Relaxed crystal structures

Y3BiS6 (P21/m), relaxed in r2SCAN:
{"group": "P2_1/m", "cell": {"a": 11.159, "b": 4.013, "c": 11.349, "beta": 108.99}, "sites": [["Y", "2e", 0.0684, 0.25, 0.1665], ["Y", "2e", 0.3387, 0.25, 0.9179], ["Y", "2e", 0.8288, 0.25, 0.5026], ["Bi", "2e", 0.472, 0.25, 0.3146], ["S", "2e", 0.0188, 0.25, 0.3855], ["S", "2e", 0.1027, 0.25, 0.9366], ["S", "2e", 0.3868, 0.25, 0.5341], ["S", "2e", 0.581, 0.25, 0.9098], ["S", "2e", 0.6949, 0.25, 0.2535], ["S", "2e", 0.7668, 0.25, 0.7218]]}

Y3BiS6 (P21), relaxed in r2SCAN:
{"group": "P2_1", "cell": {"a": 11.151, "b": 4.021, "c": 11.349, "beta": 109}, "sites": [["Y", "2a", 0.0677, 0.2334, 0.1665], ["Y", "2a", 0.3386, 0.25, 0.9174], ["Y", "2a", 0.8281, 0.2371, 0.5018], ["Bi", "2a", 0.4701, 0.2995, 0.3138], ["S", "2a", 0.0194, 0.2355, 0.3859], ["S", "2a", 0.1027, 0.2338, 0.9368], ["S", "2a", 0.3858, 0.2566, 0.5334], ["S", "2a", 0.5811, 0.2458, 0.9099], ["S", "2a", 0.6947, 0.253, 0.2529], ["S", "2a", 0.767, 0.2319, 0.7222]]}

Mg3In2S6 (R3), relaxed in r2SCAN:
{"group": "R3", "cell": {"a": 6.988, "c": 19.355}, "sites": [["Mg", "9b", 0.0025, 0.3219, 0], ["In", "3a", 0, 0, 0.1631], ["In", "3a", 0, 0, 0.501], ["S", "3a", 0, 0, 0.2936], ["S", "3a", 0, 0, 0.6299], ["S", "3a", 0, 0, 0.9613], ["S", "9b", 0.0101, 0.3404, 0.4612]]}

Mg3In2S6 (C2/m), relaxed in r2SCAN:
{"group": "C2/m", "cell": {"a": 6.503, "b": 11.264, "c": 6.442, "beta": 109.61}, "sites": [["In", "4g", 0, 0.168, 0], ["Mg", "2c", 0, 0, 0.5], ["Mg", "4h", 0, 0.6641, 0.5], ["S", "4i", 0.2365, 0, 0.2628], ["S", "8j", 0.2625, 0.3241, 0.2559]]}

Mg3In2S6 (C2), relaxed in r2SCAN:
{"group": "C2", "cell": {"a": 6.496, "b": 11.222, "c": 6.471, "beta": 109.82}, "sites": [["In", "2a", 0, 0.5, 0], ["In", "2b", 0, 0.0014, 0.5], ["Mg", "2a", 0, 0.8379, 0], ["Mg", "2b", 0, 0.6588, 0.5], ["Mg", "2b", 0, 0.3335, 0.5], ["S", "4c", 0.2594, 0.9908, 0.2524], ["S", "4c", 0.2587, 0.3396, 0.2532], ["S", "4c", 0.2374, 0.6661, 0.2637]]}

Sr2Bi2S5 (P-3m1), relaxed in r2SCAN:
{"group": "P-3m1", "cell": {"a": 4.147, "c": 16.575}, "sites": [["Sr", "2d", "1/3", "2/3", 0.1076], ["Bi", "2c", 0, 0, 0.3266], ["S", "1a", 0, 0, 0], ["S", "2d", "1/3", "2/3", 0.4081], ["S", "2d", "1/3", "2/3", 0.7862]]}

ScInS3 (Cmc21), relaxed in r2SCAN:
{"group": "Cmc2_1", "cell": {"a": 3.883, "b": 19.524, "c": 6.355}, "sites": [["Sc", "4a", 0, 0.1714, 0], ["In", "4a", 0, 0.3862, 0.0612], ["S", "4a", 0, 0.0648, 0.7445], ["S", "4a", 0, 0.2736, 0.2664], ["S", "4a", 0, 0.3888, 0.6824]]}

ScInS3 (I41/amd), relaxed in r2SCAN:
{"group": "I4_1/amd", "origin": 2, "cell": {"a": 7.634, "c": 32.149}, "sites": [["In", "8e", 0, 0.25, 0.2045], ["In", "8c", 0, 0, 0], ["Sc", "16h", 0, 0.9814, 0.3331], ["S", "16h", 0, 0.9924, 0.2514], ["S", "16h", 0, 0.0184, 0.0795], ["S", "16h", 0, 0.0227, 0.4134]]}
